Relaxed surfaces of IrFe8 (R-3)

Miller indices refer to the conventional cell with roughly a = 7.1 Å, c = 7.5 Å. A slab's termination, or an adsorbate's site, needn't be the most stable one. Unless it was free, the lattice is the bulk crystal's, which may come from another functional.

A (10-10) slab with O added as an adsorbate (40 Fe, 5 Ir and 1 O atoms, net moment 117 μB), relaxed in r2SCAN with the first 27 atoms held:
46
Lattice="7.0897 0 0 0 7.5276 0 0 0 22.5578" pbc="T T F"
Fe 2.348 0.875 5.921
Fe 7.069 2.499 5.93
Fe 4.693 4.167 5.943
Fe 2.381 5.865 5.937
Fe 4.764 6.669 5.917
Fe 0.025 0.004 5.957
Fe 4.737 1.657 5.977
Fe 2.339 3.363 5.984
Ir 7.087 5.012 5.996
Fe 1.19 1.672 7.946
Ir 3.547 0 7.967
Fe 5.94 0.843 7.967
Fe 3.541 2.534 7.984
Fe 5.885 3.34 7.955
Fe 1.197 4.173 8.015
Fe 3.543 4.992 7.981
Fe 5.893 5.859 8.015
Fe 1.161 6.689 7.984
Fe 4.696 1.663 10.022
Ir 0 2.509 10.029
Fe 2.394 3.355 10.036
Fe 4.74 4.173 10.004
Fe 0 5.042 10.034
Fe 2.348 5.865 10
Fe 0 7.504 10.023
Fe 2.35 0.846 10.054
Fe 4.742 6.681 10.058
Fe 5.89 0.841 12.04
Fe 3.54 0.012 12.071
Fe 1.2 1.674 12.114
Fe 3.536 2.478 12.087
Fe 5.887 3.344 12.118
Fe 1.15 4.163 12.105
Ir 3.536 5.006 12.067
Fe 5.928 5.847 12.068
Fe 1.201 6.673 12.06
Fe 2.366 0.793 14.12
Fe 4.714 1.603 14.063
Fe 7.042 2.487 14.125
Fe 7.042 4.988 14.088
Fe 4.712 6.671 14.083
Ir 7.079 7.511 14.066
Fe 2.295 3.247 14.194
Fe 4.727 4.106 14.193
Fe 2.319 5.837 14.2
O 3.203 4.542 15.255

A (10-10) slab with O added as an adsorbate (40 Fe, 5 Ir and 1 O atoms, net moment 116.6 μB), relaxed in r2SCAN with the first 27 atoms held:
46
Lattice="7.0897 0 0 0 7.5276 0 0 0 22.5578" pbc="T T F"
Fe 2.348 0.875 5.921
Fe 7.069 2.499 5.93
Fe 4.693 4.167 5.943
Fe 2.381 5.865 5.937
Fe 4.764 6.669 5.917
Fe 0.025 0.004 5.957
Fe 4.737 1.657 5.977
Fe 2.339 3.363 5.984
Ir 7.087 5.012 5.996
Fe 1.19 1.672 7.946
Ir 3.547 0 7.967
Fe 5.94 0.843 7.967
Fe 3.541 2.534 7.984
Fe 5.885 3.34 7.955
Fe 1.197 4.173 8.015
Fe 3.543 4.992 7.981
Fe 5.893 5.859 8.015
Fe 1.161 6.689 7.984
Fe 4.696 1.663 10.022
Ir 0 2.509 10.029
Fe 2.394 3.355 10.036
Fe 4.74 4.173 10.004
Fe 0 5.042 10.034
Fe 2.348 5.865 10
Fe 0 7.504 10.023
Fe 2.35 0.846 10.054
Fe 4.742 6.681 10.058
Fe 5.892 0.856 12.037
Fe 1.201 6.683 12.044
Fe 3.547 0.028 12.07
Fe 1.203 1.69 12.114
Fe 3.548 2.489 12.065
Fe 5.895 3.357 12.094
Fe 1.146 4.185 12.106
Ir 3.548 5.021 12.092
Fe 5.942 5.861 12.085
Ir 0.03 0.027 14.04
Fe 2.411 0.872 14.122
Fe 4.739 1.66 14.051
Fe 2.374 3.379 14.07
Fe 2.365 5.903 14.145
Fe 4.727 6.724 14.1
Fe 0.039 2.514 14.188
Fe 4.74 4.194 14.162
Fe 0.042 5.068 14.246
O 6.2 3.744 15.262

A (10-10) slab (40 Fe and 5 Ir atoms, net moment 116.5 μB), relaxed in r2SCAN with the first 27 atoms held:
45
Lattice="7.0897 0 0 0 7.5276 0 0 0 22.5578" pbc="T T F"
Fe 2.348 0.875 5.921
Fe 7.069 2.499 5.93
Fe 4.693 4.167 5.943
Fe 2.381 5.865 5.937
Fe 4.764 6.669 5.917
Fe 0.025 0.004 5.957
Fe 4.737 1.657 5.977
Fe 2.339 3.363 5.984
Ir 7.087 5.012 5.996
Fe 1.19 1.672 7.946
Ir 3.547 0 7.967
Fe 5.94 0.843 7.967
Fe 3.541 2.534 7.984
Fe 5.885 3.34 7.955
Fe 1.197 4.173 8.015
Fe 3.543 4.992 7.981
Fe 5.893 5.859 8.015
Fe 1.161 6.689 7.984
Fe 4.696 1.663 10.022
Ir 0 2.509 10.029
Fe 2.394 3.355 10.036
Fe 4.74 4.173 10.004
Fe 0 5.042 10.034
Fe 2.348 5.865 10
Fe 0 7.504 10.023
Fe 2.35 0.846 10.054
Fe 4.742 6.681 10.058
Fe 5.893 0.849 12.042
Fe 1.201 6.687 12.041
Fe 3.548 0.028 12.079
Fe 1.207 1.679 12.103
Fe 3.551 2.487 12.074
Fe 5.902 3.35 12.113
Fe 1.153 4.177 12.091
Ir 3.545 5.021 12.092
Fe 5.93 5.861 12.074
Ir 0.008 0.011 14.06
Fe 2.402 0.856 14.121
Fe 4.756 1.661 14.074
Fe 0.025 2.524 14.132
Fe 2.357 3.366 14.081
Fe 4.747 4.15 14.139
Fe 7.074 5.019 14.11
Fe 2.331 5.881 14.142
Fe 4.712 6.686 14.123
